Relaxed structures: Fm-3m MgO(100) on F-43m LuNiSb(100)

9 cells of MgO(100) on 4 of LuNiSb(100), with [01-1] along [01-1]; the film is strained by −1.2% and −1.2% in the plane and +0.9% along its normal. The learned potential PET-MAD placed the film on the substrate, for up to three pairs of terminations. DFT then relaxed up to 6 Å on each side of the interface, with the rest of the substrate held and the rest of the film rigid, and the same atoms of each slab alone.

The interface (32 Lu, 81 Mg, 32 Ni, 81 O and 32 Sb atoms), relaxed in r2SCAN+rVV10:
258
Lattice="0 8.7661 0 -8.7661 0 0 0 0 57.6" pbc="T T F"
Ni -4.383 2.19 7.266
Ni 0 6.573 7.266
Sb -0.002 0.011 8.419
Sb -4.385 4.394 8.419
Sb -0.003 4.366 8.42
Sb -4.386 8.749 8.42
Lu -6.639 2.19 8.495
Lu -2.131 2.19 8.495
Lu -6.514 6.573 8.495
Lu -2.256 6.573 8.495
Ni -6.575 4.382 10.037
Ni -2.193 4.381 10.037
Ni -6.576 8.765 10.037
Ni -2.192 8.765 10.037
Lu -4.385 0.005 11.566
Sb -6.581 2.191 11.573
Sb -2.187 2.188 11.573
Lu -4.382 4.377 11.566
Lu -0.002 4.388 11.566
Sb -6.57 6.572 11.573
Sb -2.198 6.574 11.573
Lu -8.765 8.76 11.566
Ni -4.383 2.192 13.114
Ni 0 2.192 13.114
Ni -4.383 6.575 13.114
Ni 0 6.575 13.114
Sb -4.383 0 14.664
Sb 0 0 14.664
Lu -6.575 2.192 14.664
Lu -2.192 2.192 14.664
Sb -4.383 4.383 14.664
Sb 0 4.383 14.664
Lu -6.575 6.575 14.664
Lu -2.192 6.575 14.664
Ni -6.575 0 16.213
Ni -2.192 0 16.213
Ni -6.575 4.383 16.213
Ni -2.192 4.383 16.213
Lu -4.383 0 17.763
Lu 0 0 17.763
Sb -6.575 2.192 17.763
Sb -2.192 2.192 17.763
Lu -4.383 4.383 17.763
Lu 0 4.383 17.763
Sb -6.575 6.575 17.763
Sb -2.192 6.575 17.763
Ni -4.383 2.192 19.313
Ni 0 2.192 19.313
Ni -4.383 6.575 19.313
Ni 0 6.575 19.313
Sb -4.383 0 20.862
Sb 0 0 20.862
Lu -6.575 2.192 20.862
Lu -2.192 2.192 20.862
Sb -4.383 4.383 20.862
Sb 0 4.383 20.862
Lu -6.575 6.575 20.862
Lu -2.192 6.575 20.862
Ni -6.575 0 22.412
Ni -2.192 0 22.412
Ni -6.575 4.383 22.412
Ni -2.192 4.383 22.412
Lu -4.383 0 23.962
Lu 0 0 23.962
Sb -6.575 2.192 23.962
Sb -2.192 2.192 23.962
Lu -4.383 4.383 23.962
Lu 0 4.383 23.962
Sb -6.575 6.575 23.962
Sb -2.192 6.575 23.962
Ni -4.383 2.192 25.511
Ni 0 2.192 25.511
Ni -4.383 6.575 25.511
Ni 0 6.575 25.511
Sb -4.389 0.009 27.008
Lu -2.185 2.222 27.013
Lu -2.198 6.552 27.012
Sb -8.761 8.764 27.009
Lu -6.583 2.224 27.091
Sb -8.757 4.393 27.141
Sb -4.392 4.381 27.14
Lu -6.567 6.55 27.091
Ni -6.576 0.004 28.545
Ni -2.191 0.006 28.47
Ni -2.192 4.39 28.631
Ni -6.573 4.39 28.733
Lu -4.407 0.159 30.022
Sb -2.235 2.18 30.042
Sb -2.147 6.603 30.038
Lu -8.744 8.628 30.028
Sb -6.657 2.211 30.265
Sb -6.492 6.574 30.265
Lu -4.294 4.385 30.414
Lu -0.089 4.407 30.427
Ni -0.213 1.841 31.445
Ni -4.165 6.955 31.441
O -3.719 4.381 32.903
O -0.648 4.439 32.882
Mg -2.222 2.917 33.132
Mg -2.15 5.904 33.126
Mg -2.186 0.029 33.342
Mg -5.14 2.883 33.33
Mg -7.995 5.941 33.32
O -3.653 1.45 33.396
O -0.694 1.505 33.367
Mg -7.931 2.963 33.422
Mg -5.206 5.859 33.423
O -3.677 7.319 33.36
O -0.717 7.374 33.39
Mg -7.982 0.038 33.453
Mg -5.153 0.021 33.452
O -6.569 4.411 33.45
O -6.551 1.471 33.556
O -6.585 7.354 33.553
O -2.177 2.989 35.414
O -2.191 5.837 35.412
O -2.184 0.029 35.495
Mg -3.636 1.494 35.472
Mg -0.732 1.503 35.493
O -8.057 2.977 35.515
O -5.075 2.971 35.514
Mg -6.568 4.413 35.511
Mg -3.635 4.404 35.535
Mg -0.734 4.422 35.541
O -5.078 5.85 35.514
O -8.06 5.854 35.512
Mg -3.637 7.322 35.491
Mg -0.732 7.331 35.47
O -8.05 0.042 35.563
O -5.085 0.016 35.563
Mg -6.556 1.489 35.552
Mg -6.579 7.336 35.55
Mg -8.04 0.032 37.628
Mg -5.094 0.03 37.628
Mg -2.183 0.031 37.615
O -6.566 1.499 37.638
O -3.633 1.5 37.626
O -0.733 1.504 37.627
Mg -2.185 2.949 37.637
Mg -8.031 2.955 37.632
Mg -5.099 2.953 37.628
O -6.567 4.414 37.631
O -3.632 4.414 37.631
O -0.735 4.415 37.632
Mg -8.034 5.876 37.628
Mg -5.102 5.873 37.631
Mg -2.183 5.879 37.637
O -6.568 7.329 37.638
O -3.634 7.324 37.627
O -0.734 7.328 37.626
O -8.027 0.032 39.748
O -5.105 0.032 39.748
O -2.183 0.032 39.748
Mg -6.566 1.493 39.748
Mg -3.644 1.493 39.748
Mg -0.722 1.493 39.748
O -8.027 2.954 39.748
O -5.105 2.954 39.748
O -2.183 2.954 39.748
Mg -6.566 4.415 39.748
Mg -3.644 4.415 39.748
Mg -0.722 4.415 39.748
O -8.027 5.876 39.748
O -5.105 5.876 39.748
O -2.183 5.876 39.748
Mg -6.566 7.337 39.748
Mg -3.644 7.337 39.748
Mg -0.722 7.337 39.748
Mg -8.027 0.032 41.86
Mg -5.105 0.032 41.86
Mg -2.183 0.032 41.86
O -6.566 1.493 41.86
O -3.644 1.493 41.86
O -0.722 1.493 41.86
Mg -8.027 2.954 41.86
Mg -5.105 2.954 41.86
Mg -2.183 2.954 41.86
O -6.566 4.415 41.86
O -3.644 4.415 41.86
O -0.722 4.415 41.86
Mg -8.027 5.876 41.86
Mg -5.105 5.876 41.86
Mg -2.183 5.876 41.86
O -6.566 7.337 41.86
O -3.644 7.337 41.86
O -0.722 7.337 41.86
O -8.027 0.032 43.972
O -5.105 0.032 43.972
O -2.183 0.032 43.972
Mg -6.566 1.493 43.972
Mg -3.644 1.493 43.972
Mg -0.722 1.493 43.972
O -8.027 2.954 43.972
O -5.105 2.954 43.972
O -2.183 2.954 43.972
Mg -6.566 4.415 43.972
Mg -3.644 4.415 43.972
Mg -0.722 4.415 43.972
O -8.027 5.876 43.972
O -5.105 5.876 43.972
O -2.183 5.876 43.972
Mg -6.566 7.337 43.972
Mg -3.644 7.337 43.972
Mg -0.722 7.337 43.972
Mg -8.029 0.032 46.087
Mg -5.107 0.032 46.087
Mg -2.185 0.032 46.087
O -6.568 1.493 46.069
O -3.646 1.493 46.069
O -0.724 1.493 46.069
Mg -8.029 2.954 46.087
Mg -5.107 2.954 46.087
Mg -2.185 2.954 46.087
O -6.568 4.415 46.069
O -3.646 4.415 46.069
O -0.724 4.415 46.069
Mg -8.029 5.876 46.087
Mg -5.107 5.876 46.087
Mg -2.185 5.876 46.087
O -6.568 7.337 46.069
O -3.646 7.337 46.069
O -0.724 7.337 46.069
O -8.03 0.032 48.176
O -5.108 0.032 48.176
O -2.186 0.032 48.176
Mg -6.569 1.493 48.195
Mg -3.647 1.493 48.195
Mg -0.725 1.493 48.195
O -8.03 2.954 48.176
O -5.108 2.954 48.176
O -2.186 2.954 48.176
Mg -6.569 4.415 48.195
Mg -3.647 4.415 48.195
Mg -0.725 4.415 48.195
O -8.03 5.876 48.176
O -5.108 5.876 48.176
O -2.186 5.876 48.176
Mg -6.569 7.337 48.195
Mg -3.647 7.337 48.195
Mg -0.725 7.337 48.195
Mg -8.03 0.032 50.299
Mg -5.108 0.032 50.299
Mg -2.186 0.032 50.299
O -6.568 1.493 50.312
O -3.646 1.493 50.312
O -0.724 1.493 50.312
Mg -8.03 2.954 50.299
Mg -5.108 2.954 50.299
Mg -2.186 2.954 50.299
O -6.568 4.415 50.312
O -3.646 4.415 50.312
O -0.724 4.415 50.312
Mg -8.03 5.876 50.299
Mg -5.108 5.876 50.299
Mg -2.186 5.876 50.299
O -6.568 7.337 50.312
O -3.646 7.337 50.312
O -0.724 7.337 50.312

The strained slab of Fm-3m MgO(100) alone (81 Mg and 81 O atoms), relaxed in r2SCAN+rVV10:
162
Lattice="0 8.7661 0 -8.7661 0 0 0 0 30.24" pbc="T T F"
O -6.572 1.502 6.634
O -3.65 1.502 6.634
O -0.728 1.502 6.634
O -6.572 4.424 6.634
O -3.65 4.424 6.634
O -0.728 4.424 6.634
O -6.572 7.346 6.634
O -3.65 7.346 6.634
O -0.728 7.346 6.634
Mg -8.033 0.041 6.673
Mg -5.111 0.041 6.673
Mg -2.189 0.041 6.673
Mg -8.033 2.963 6.673
Mg -5.111 2.963 6.673
Mg -2.189 2.963 6.673
Mg -8.033 5.885 6.673
Mg -5.111 5.885 6.673
Mg -2.189 5.885 6.673
O -8.033 0.041 8.777
O -5.111 0.041 8.777
O -2.189 0.041 8.777
Mg -6.572 1.502 8.77
Mg -3.65 1.502 8.77
Mg -0.728 1.502 8.77
O -8.033 2.963 8.777
O -5.111 2.963 8.777
O -2.189 2.963 8.777
Mg -6.572 4.424 8.77
Mg -3.65 4.424 8.77
Mg -0.728 4.424 8.77
O -8.033 5.885 8.777
O -5.111 5.885 8.777
O -2.189 5.885 8.777
Mg -6.572 7.346 8.77
Mg -3.65 7.346 8.77
Mg -0.728 7.346 8.77
Mg -8.033 0.041 10.892
Mg -5.111 0.041 10.892
Mg -2.188 0.041 10.892
O -6.572 1.502 10.891
O -3.65 1.502 10.891
O -0.727 1.502 10.891
Mg -8.033 2.963 10.892
Mg -5.111 2.963 10.892
Mg -2.188 2.963 10.892
O -6.572 4.424 10.891
O -3.65 4.424 10.891
O -0.727 4.424 10.891
Mg -8.033 5.885 10.892
Mg -5.111 5.885 10.892
Mg -2.188 5.885 10.892
O -6.572 7.346 10.891
O -3.65 7.346 10.891
O -0.727 7.346 10.891
O -8.032 0.041 13.008
O -5.11 0.041 13.008
O -2.188 0.041 13.008
Mg -6.571 1.502 13.008
Mg -3.649 1.502 13.008
Mg -0.727 1.502 13.008
O -8.032 2.963 13.008
O -5.11 2.963 13.008
O -2.188 2.963 13.008
Mg -6.571 4.424 13.008
Mg -3.649 4.424 13.008
Mg -0.727 4.424 13.008
O -8.032 5.885 13.008
O -5.11 5.885 13.008
O -2.188 5.885 13.008
Mg -6.571 7.346 13.008
Mg -3.649 7.346 13.008
Mg -0.727 7.346 13.008
Mg -8.032 0.041 15.12
Mg -5.11 0.041 15.12
Mg -2.188 0.041 15.12
O -6.571 1.502 15.12
O -3.649 1.502 15.12
O -0.727 1.502 15.12
Mg -8.032 2.963 15.12
Mg -5.11 2.963 15.12
Mg -2.188 2.963 15.12
O -6.571 4.424 15.12
O -3.649 4.424 15.12
O -0.727 4.424 15.12
Mg -8.032 5.885 15.12
Mg -5.11 5.885 15.12
Mg -2.188 5.885 15.12
O -6.571 7.346 15.12
O -3.649 7.346 15.12
O -0.727 7.346 15.12
O -8.032 0.041 17.232
O -5.11 0.041 17.232
O -2.188 0.041 17.232
Mg -6.571 1.502 17.232
Mg -3.649 1.502 17.232
Mg -0.727 1.502 17.232
O -8.032 2.963 17.232
O -5.11 2.963 17.232
O -2.188 2.963 17.232
Mg -6.571 4.424 17.232
Mg -3.649 4.424 17.232
Mg -0.727 4.424 17.232
O -8.032 5.885 17.232
O -5.11 5.885 17.232
O -2.188 5.885 17.232
Mg -6.571 7.346 17.232
Mg -3.649 7.346 17.232
Mg -0.727 7.346 17.232
Mg -8.034 0.04 19.347
Mg -5.112 0.04 19.347
Mg -2.19 0.04 19.347
O -6.573 1.501 19.329
O -3.651 1.501 19.329
O -0.729 1.501 19.329
Mg -8.034 2.962 19.347
Mg -5.112 2.962 19.347
Mg -2.19 2.962 19.347
O -6.573 4.423 19.329
O -3.651 4.423 19.329
O -0.729 4.423 19.329
Mg -8.034 5.884 19.347
Mg -5.112 5.884 19.347
Mg -2.19 5.884 19.347
O -6.573 7.345 19.329
O -3.651 7.345 19.329
O -0.729 7.345 19.329
O -8.035 0.04 21.436
O -5.113 0.04 21.436
O -2.191 0.04 21.436
O -8.035 2.962 21.436
O -5.113 2.962 21.436
O -2.191 2.962 21.436
O -8.035 5.884 21.436
O -5.113 5.884 21.436
O -2.191 5.884 21.436
Mg -6.574 1.501 21.455
Mg -3.652 1.501 21.455
Mg -0.73 1.501 21.455
Mg -6.574 4.423 21.455
Mg -3.652 4.423 21.455
Mg -0.73 4.423 21.455
Mg -6.574 7.345 21.455
Mg -3.652 7.345 21.455
Mg -0.73 7.345 21.455
Mg -8.035 0.04 23.559
Mg -5.113 0.04 23.559
Mg -2.191 0.04 23.559
O -6.574 1.501 23.572
O -3.652 1.501 23.572
O -0.73 1.501 23.572
Mg -8.035 2.962 23.559
Mg -5.113 2.962 23.559
Mg -2.191 2.962 23.559
O -6.574 4.423 23.572
O -3.652 4.423 23.572
O -0.73 4.423 23.572
Mg -8.035 5.884 23.559
Mg -5.113 5.884 23.559
Mg -2.191 5.884 23.559
O -6.574 7.346 23.572
O -3.652 7.346 23.572
O -0.73 7.346 23.572
